Relaxed point defects in ScK3V2O8 (P-3m1)

Each is one defect in a periodic cell, named by the atoms that it adds and removes. Nearby atoms may have rearranged, and its site needn't be the most stable one. Unless it was free, the lattice is the bulk crystal's, which may come from another functional.

One O vacancy (K18O47Sc6V12), relaxed in r2SCAN:
83
Lattice="-8.6327 -4.9841 0 8.6327 -4.9841 0 0 0 14.84" pbc="T T T"
Sc -2.877 -4.984 0.023
Sc 2.877 -4.984 0.023
Sc 0 0.001 0.023
O -4.372 -5.805 1.255
O 4.372 -5.805 1.255
O -2.914 -3.28 1.255
O 2.914 -3.28 1.255
O -1.458 -0.884 1.255
O 1.458 -0.884 1.255
K -2.861 -8.297 1.368
O 0 -8.345 1.356
K 2.861 -8.297 1.368
O -1.472 -5.796 1.356
O 1.472 -5.796 1.356
K 0 -3.342 1.368
V 0 -6.645 1.673
V -2.878 -1.661 1.865
V 2.878 -1.661 1.865
O -2.878 -1.661 3.514
O 2.878 -1.661 3.514
K -3.059 -4.88 3.691
K 3.059 -4.88 3.691
K 0 -0.209 3.691
O -5.728 -3.339 3.92
O 0 -3.291 3.92
O 5.728 -3.339 3.92
V -2.876 -8.306 5.564
V 2.876 -8.306 5.564
V 0 -3.324 5.564
K 0 -6.645 5.864
K -2.878 -1.661 6.075
K 2.878 -1.661 6.075
O -1.461 -9.116 6.153
O 1.461 -9.116 6.153
O -2.87 -6.675 6.153
O 2.87 -6.675 6.153
O -4.357 -4.13 6.189
O -1.409 -4.145 6.153
O 1.409 -4.145 6.153
O 4.357 -4.13 6.189
O 0 -1.708 6.189
Sc 0 -9.964 7.413
Sc -2.874 -4.986 7.413
Sc 2.874 -4.986 7.413
O 0 -8.272 8.635
O -1.409 -5.832 8.635
O 1.409 -5.832 8.635
O -7.158 -5.826 8.664
O -4.344 -5.84 8.664
O 4.344 -5.84 8.664
O 7.158 -5.826 8.664
O -2.87 -3.286 8.664
O 2.87 -3.286 8.664
K -5.753 -3.324 8.79
K 0 -3.32 8.79
K 5.753 -3.324 8.79
V 0 -6.645 9.229
V -2.878 -1.661 9.274
V 2.878 -1.661 9.274
O 0 -6.645 10.871
O -2.878 -1.661 10.919
O 2.878 -1.661 10.919
K 0 -9.96 11.137
K -2.871 -4.988 11.137
K 2.871 -4.988 11.137
O -2.848 -8.29 11.354
O 2.848 -8.29 11.354
O 0 -3.357 11.354
V -2.875 -8.306 13
V 2.875 -8.306 13
V 0 -3.325 13
K 0 -6.645 13.379
K -2.878 -1.661 13.489
K 2.878 -1.661 13.489
O -1.472 -9.115 13.622
O 1.472 -9.115 13.622
O -2.875 -6.686 13.622
O 2.875 -6.686 13.622
O -4.345 -4.137 13.583
O -1.403 -4.135 13.622
O 1.403 -4.135 13.622
O 4.345 -4.137 13.583
O 0 -1.694 13.583
